Relaxed structures from a DFT study of the aqueous cleavage of the Si-N bond of Si(NH2)2(OH)-NHSiH3 (a cluster model of silicon nitride) by NH2OH (by its O); 3 further explicit waters

They can include metastable forms and fragments. Learned potentials proposed many of the starting structures.

The reactants' complex (18 H, 4 N, 5 O and 2 Si atoms, singlet), relaxed in B3LYP-D4 in a continuum of water:
29
pbc="F F F"
N 0.303 -0.902 -2.384
Si -0.235 -0.63 -0.789
N 1.088 -1.446 0.209
O -0.307 0.829 -0.155
N -1.696 -1.489 -0.545
Si -3.015 -1.097 0.511
O -0.204 0.931 2.481
N 0.328 -0.359 2.791
O 3.485 0.039 -0.436
O 1.91 2.278 -0.352
O -1.968 2.699 -1.085
H 1.241 -0.618 -2.665
H -0.35 -0.789 -3.157
H 0.904 -1.224 1.221
H 1.139 -2.464 0.094
H -0.26 0.939 1.479
H -1.784 -2.382 -1.031
H -4.09 -2.09 0.271
H -2.635 -1.154 1.948
H -3.54 0.266 0.249
H -1.39 3.422 -1.368
H 1.091 -0.194 3.454
H -0.401 -0.852 3.317
H 2.998 0.902 -0.467
H 2.026 -1.05 -0.019
H 1.868 2.774 -1.183
H 1.046 1.772 -0.303
H 3.793 -0.109 -1.343
H -1.346 1.996 -0.744

The products' complex (18 H, 4 N, 5 O and 2 Si atoms, singlet), relaxed in B3LYP-D4 in a continuum of water:
29
pbc="F F F"
N -1.444 -0.93 -0.753
Si 0.504 -0.864 -0.547
N 0.386 0.785 0.023
O 0.57 -1.102 -2.21
N -2.634 -0.549 1.999
Si -3.386 1.006 2.173
O 2.293 -0.871 -0.479
N 2.869 -1.295 0.76
O 0.957 2.483 -2.144
O 3.506 1.226 -1.766
O 0.346 -2.151 0.514
H -1.744 -1.832 -1.132
H -1.93 -0.807 0.159
H -0.483 1.117 0.438
H 1.169 1.131 0.575
H 1.472 -1.201 -2.547
H -3.231 -1.366 2.143
H -2.404 2.03 1.736
H -3.822 1.352 3.555
H -4.578 1.032 1.292
H 3.127 0.45 -1.285
H 0.665 1.875 -1.408
H 3.74 -1.768 0.502
H -1.758 -0.696 2.504
H 0.537 2.126 -2.942
H 2.712 1.753 -1.992
H 3.151 -0.446 1.261
H 1.212 -2.272 0.961
H -1.801 -0.214 -1.392

An intermediate (18 H, 4 N, 5 O and 2 Si atoms, singlet), relaxed in B3LYP-D4 in a continuum of water:
29
pbc="F F F"
N 2.048 -1.103 -0.885
Si 0.532 0.02 -0.214
N -0.573 -1.173 -0.865
O 1.191 -0.234 1.31
N 1.084 1.362 -1.165
Si 0.35 2.924 -1.175
O -0.833 1.003 0.43
N -0.82 1.345 1.814
O -3.31 1.272 -0.614
O -0.884 -3.44 0.757
O 1.489 -2.87 2.145
H 2.952 -0.701 -0.621
H 2.063 -1.223 -1.903
H -1.537 -0.861 -0.967
H -0.3 -1.66 -1.719
H 0.642 0.28 1.954
H 1.874 1.246 -1.797
H 0.29 3.569 0.164
H -1.02 2.96 -1.752
H 1.205 3.787 -2.038
H -3.226 1.921 -1.328
H -1.666 -3.294 1.311
H -0.778 2.369 1.856
H -2.39 1.184 -0.256
H 0.662 -3.198 1.727
H -0.799 -2.608 0.208
H -1.739 1.079 2.179
H 1.469 -1.913 1.919
H 2.022 -2.042 -0.475

An intermediate (18 H, 4 N, 5 O and 2 Si atoms, singlet), relaxed in B3LYP-D4 in a continuum of water:
29
pbc="F F F"
N 1.252 -1.234 -1.277
Si -0.066 0.093 -0.535
N -1.288 -0.591 -1.587
O 0.13 -0.49 0.968
N 0.927 1.415 -1.085
Si 0.609 3.086 -0.814
O -1.339 1.38 0.059
N -1.48 1.372 1.442
O -0.083 -3.023 1.521
O -2.146 -3.042 -0.403
O 2.462 0.061 2.086
H 2.151 -1.153 -0.794
H 1.445 -1.15 -2.28
H -2.125 -0.025 -1.718
H -0.991 -0.949 -2.494
H -0.857 0.547 1.739
H 1.784 1.212 -1.595
H 0.43 3.442 0.62
H -0.552 3.636 -1.562
H 1.812 3.827 -1.292
H 0.01 -2.03 1.335
H -1.479 -3.154 0.309
H -1.149 2.258 1.851
H -0.391 -3.084 2.437
H 1.579 -0.133 1.646
H -1.887 -2.178 -0.819
H -2.463 1.228 1.706
H 2.774 0.87 1.654
H 0.928 -2.192 -1.117

An intermediate (18 H, 4 N, 5 O and 2 Si atoms, singlet), relaxed in B3LYP-D4 in a continuum of water:
29
pbc="F F F"
N 1.015 -2.018 0.587
Si 0.753 -0.101 0.134
N 2.253 0.257 0.892
O -0.693 -0.037 0.828
N 0.667 1.822 -0.518
Si -0.425 2.042 -1.93
O 0.817 -0.451 -1.542
N 0.165 -1.612 -2.07
O -2.184 2.101 1.057
O -2.261 -1.805 -0.467
O -0.967 -1.04 3.253
H 1.04 -2.146 1.603
H 1.874 -2.43 0.211
H 2.606 1.2 1.021
H 2.754 -0.408 1.474
H 0.237 -2.588 0.245
H 1.607 2.153 -0.766
H -1.543 1.087 -1.88
H -0.95 3.428 -1.871
H 0.387 1.884 -3.153
H 0.37 2.406 0.272
H -0.2 -1.295 -2.973
H 0.915 -2.272 -2.303
H -1.776 2.635 1.753
H -0.642 -0.36 3.86
H -1.562 -1.964 -1.138
H -1.599 1.282 0.983
H -0.85 -0.644 2.336
H -1.804 -1.127 0.101

An intermediate (18 H, 4 N, 5 O and 2 Si atoms, singlet), relaxed in B3LYP-D4 in a continuum of water:
29
pbc="F F F"
N 1.52 -1.888 1.647
Si 0.7 -0.214 1.058
N 1.922 0.674 1.855
O -0.722 -0.731 1.711
N -0.127 1.446 0.37
Si 0.385 1.97 -1.265
O 0.895 -0.652 -0.583
N 2.113 -1.287 -0.995
O -2.68 0.607 0.729
O -3.373 -0.027 -1.664
O -1.27 -1.817 -1.953
H 1.595 -1.951 2.667
H 2.454 -2.017 1.247
H 1.985 1.687 1.861
H 2.674 0.248 2.388
H 0.959 -2.69 1.346
H 0.012 2.202 1.05
H -0.373 1.216 -2.278
H 0.044 3.411 -1.375
H 1.846 1.818 -1.419
H -1.181 1.277 0.4
H 1.809 -2.068 -1.585
H 2.549 -0.614 -1.635
H -3.247 1.167 1.276
H -2.018 -1.178 -1.882
H -3.218 0.75 -2.221
H -1.565 -0.228 1.429
H -0.537 -1.388 -1.466
H -3.152 0.276 -0.71

An intermediate (18 H, 4 N, 5 O and 2 Si atoms, singlet), relaxed in B3LYP-D4 in a continuum of water:
29
pbc="F F F"
N -0.736 -2.137 0.223
Si 0.392 -0.82 0.055
N 1.698 -0.523 1.175
O 0.043 0.429 -1.014
N -0.881 0.244 1.357
Si -0.502 1.925 1.856
O 1.378 -1.712 -1.1
N 1.928 -0.949 -2.178
O -2.448 1.258 -1.685
O -3.183 -1.421 -1.108
O 3.069 1.784 0.241
H -0.433 -3.019 -0.186
H -1.154 -2.319 1.135
H 1.507 -0.359 2.161
H 2.477 -1.176 1.097
H 0.647 0.304 -1.789
H -1.031 -0.331 2.196
H -1.676 2.483 2.566
H 0.655 1.855 2.77
H -0.203 2.727 0.657
H -1.787 0.229 0.871
H 2.926 -0.831 -1.978
H 1.875 -1.56 -2.998
H -1.518 1.023 -1.44
H -2.727 1.907 -1.022
H -3.038 -0.475 -1.322
H -2.334 -1.696 -0.68
H 2.487 2.169 -0.431
H 2.569 0.991 0.57
